Relaxed structures: Fm-3m CdF2(111) on F-43m AlP(111)B

4 cells of CdF2(111) on 4 of AlP(111)B, with [1-10] along [10-1]; the film is strained by +1.6% and +1.6% in the plane and −1.8% along its normal. The learned potential PET-MAD placed the film on the substrate, for up to three pairs of terminations. DFT then relaxed up to 6 Å on each side of the interface, with the rest of the substrate held and the rest of the film rigid, and the same atoms of each slab alone.

The interface (28 Al, 24 Cd, 48 F and 28 P atoms), relaxed in r2SCAN+rVV10:
128
Lattice="7.7267 0 0 -3.8633 6.6915 0 0 0 51.84" pbc="T T F"
P 0.001 0.213 6.72
Al 3.864 2.393 6.655
P -1.747 3.24 6.719
P 1.749 3.242 6.721
Al -2.07 5.498 6.656
Al 2.07 5.498 6.654
P 3.864 0.002 6.776
Al 0.004 0.006 9.095
Al -1.924 3.343 9.096
Al 1.93 3.344 9.097
Al 3.868 0 9.204
P 1.926 1.122 9.935
P 5.808 1.121 9.934
P 0.003 4.45 9.935
P 3.867 4.461 9.933
Al 1.932 1.115 12.295
Al 5.795 1.115 12.295
Al 0 4.461 12.295
Al 3.863 4.461 12.295
P 0 2.231 13.084
P 3.863 2.231 13.084
P -1.932 5.576 13.084
P 1.932 5.576 13.084
Al 0 2.231 15.45
Al 3.863 2.231 15.45
Al -1.932 5.576 15.45
Al 1.932 5.576 15.45
P 0 0 16.238
P 3.863 0 16.238
P -1.932 3.346 16.238
P 1.932 3.346 16.238
Al 0 0 18.604
Al 3.863 0 18.604
Al -1.932 3.346 18.604
Al 1.932 3.346 18.604
P 1.932 1.115 19.393
P 5.795 1.115 19.393
P 0 4.461 19.393
P 3.863 4.461 19.393
Al 1.874 1.084 21.754
Al 5.845 1.085 21.754
Al -0.004 4.467 21.805
Al 3.86 4.506 21.774
P 3.859 2.205 22.326
P -0.004 2.228 22.624
P -1.94 5.585 22.645
P 1.931 5.585 22.644
Al 3.856 2.19 24.601
Al -0.009 2.206 25.037
Al -1.956 5.583 25.066
Al 1.941 5.585 25.065
P 2.008 3.295 25.691
P 5.7 3.293 25.696
P -0.008 0.014 25.923
P 3.855 0.048 25.865
Al 3.849 2.449 27.168
F 3.849 4.006 28.042
F 2.575 1.661 28.221
F 5.12 1.66 28.224
Cd -0.016 0.128 28.442
F -0.016 4.364 28.441
Cd -0.017 6.51 28.785
Cd -1.876 3.53 29.23
Cd 1.844 3.53 29.229
F -2.146 5.801 29.569
F 2.111 5.801 29.567
F -0.016 2.047 29.678
F 3.845 2.857 30.176
F 3.848 0.082 31.078
F -1.698 3.597 31.428
F 1.661 3.598 31.427
F -0.018 0.116 31.546
Cd -0.018 2.29 32.138
Cd -1.941 5.777 32.097
Cd 1.905 5.776 32.098
Cd 3.845 2.388 32.219
F 1.98 1.288 32.865
F 5.71 1.287 32.865
F 3.846 4.576 32.87
F -0.018 4.811 32.945
F -0.018 2.424 34.431
F 3.845 2.424 34.431
F -1.95 5.77 34.431
F 1.913 5.77 34.431
Cd 1.913 1.309 35.182
Cd 5.777 1.309 35.182
Cd -0.018 4.654 35.182
Cd 3.845 4.654 35.182
F -0.018 0.193 35.934
F 3.845 0.193 35.934
F -1.95 3.539 35.934
F 1.913 3.539 35.934
F 1.913 1.309 37.481
F 5.777 1.309 37.481
F -0.018 4.654 37.481
F 3.845 4.654 37.481
Cd -0.018 0.194 38.232
Cd 3.845 0.194 38.232
Cd -1.95 3.539 38.232
Cd 1.913 3.539 38.232
F -0.018 2.424 38.984
F 3.845 2.424 38.984
F -1.95 5.77 38.984
F 1.913 5.77 38.984
F -0.018 0.193 40.516
F 3.846 0.193 40.516
F -1.95 3.539 40.516
F 1.914 3.539 40.516
Cd -0.017 2.424 41.273
Cd 3.846 2.424 41.273
Cd -1.949 5.77 41.273
Cd 1.915 5.77 41.273
F 1.916 1.31 42.008
F 5.779 1.31 42.008
F -0.016 4.655 42.008
F 3.847 4.655 42.008
F -0.017 2.426 43.551
F 3.846 2.426 43.551
F -1.949 5.772 43.551
F 1.914 5.772 43.551
Cd 1.917 1.312 44.317
Cd 5.78 1.312 44.317
Cd -0.015 4.657 44.317
Cd 3.848 4.657 44.317
F -0.017 0.198 45.058
F 3.846 0.198 45.058
F -1.949 3.544 45.058
F 1.914 3.544 45.058

The strained slab of Fm-3m CdF2(111) alone (24 Cd and 48 F atoms), relaxed in r2SCAN+rVV10:
72
Lattice="7.7267 0 0 -3.8633 6.6915 0 0 0 30.24" pbc="T T F"
F 1.909 1.316 6.783
F 5.771 1.317 6.783
F -0.024 4.662 6.782
F 3.84 4.663 6.783
Cd -0.023 0.202 7.526
Cd 3.84 0.201 7.526
Cd -1.955 3.547 7.526
Cd 1.909 3.547 7.526
F -0.023 2.433 8.268
F 3.84 2.431 8.268
F -1.956 5.778 8.268
F 1.909 5.778 8.268
F -0.024 0.201 9.818
F 3.84 0.201 9.818
F -1.955 3.546 9.818
F 1.908 3.546 9.817
Cd -0.023 2.432 10.56
Cd 3.84 2.431 10.56
Cd -1.955 5.777 10.56
Cd 1.908 5.777 10.56
F 1.908 1.316 11.304
F 5.772 1.316 11.304
F -0.024 4.662 11.304
F 3.84 4.662 11.304
F -0.024 2.431 12.844
F 3.84 2.431 12.844
F -1.955 5.777 12.844
F 1.908 5.777 12.844
Cd 1.908 1.316 13.595
Cd 5.771 1.316 13.595
Cd -0.024 4.661 13.595
Cd 3.84 4.661 13.595
F -0.024 0.2 14.347
F 3.84 0.2 14.347
F -1.955 3.546 14.347
F 1.908 3.546 14.347
F 1.908 1.315 15.894
F 5.771 1.315 15.894
F -0.024 4.661 15.894
F 3.84 4.661 15.894
Cd -0.024 0.2 16.645
Cd 3.84 0.2 16.645
Cd -1.955 3.546 16.645
Cd 1.908 3.546 16.645
F -0.024 2.431 17.397
F 3.84 2.431 17.397
F -1.955 5.777 17.397
F 1.908 5.777 17.397
F -0.023 0.2 18.929
F 3.84 0.2 18.929
F -1.955 3.546 18.929
F 1.909 3.546 18.929
Cd -0.022 2.431 19.686
Cd 3.841 2.431 19.686
Cd -1.954 5.777 19.686
Cd 1.909 5.777 19.686
F 1.91 1.317 20.421
F 5.774 1.317 20.421
F -0.021 4.662 20.421
F 3.842 4.662 20.421
F -0.023 2.433 21.964
F 3.841 2.433 21.964
F -1.954 5.779 21.964
F 1.909 5.779 21.964
Cd 1.911 1.319 22.73
Cd 5.774 1.319 22.73
Cd -0.02 4.664 22.73
Cd 3.843 4.664 22.73
F -0.023 0.205 23.471
F 3.841 0.205 23.471
F -1.954 3.551 23.471
F 1.909 3.551 23.471
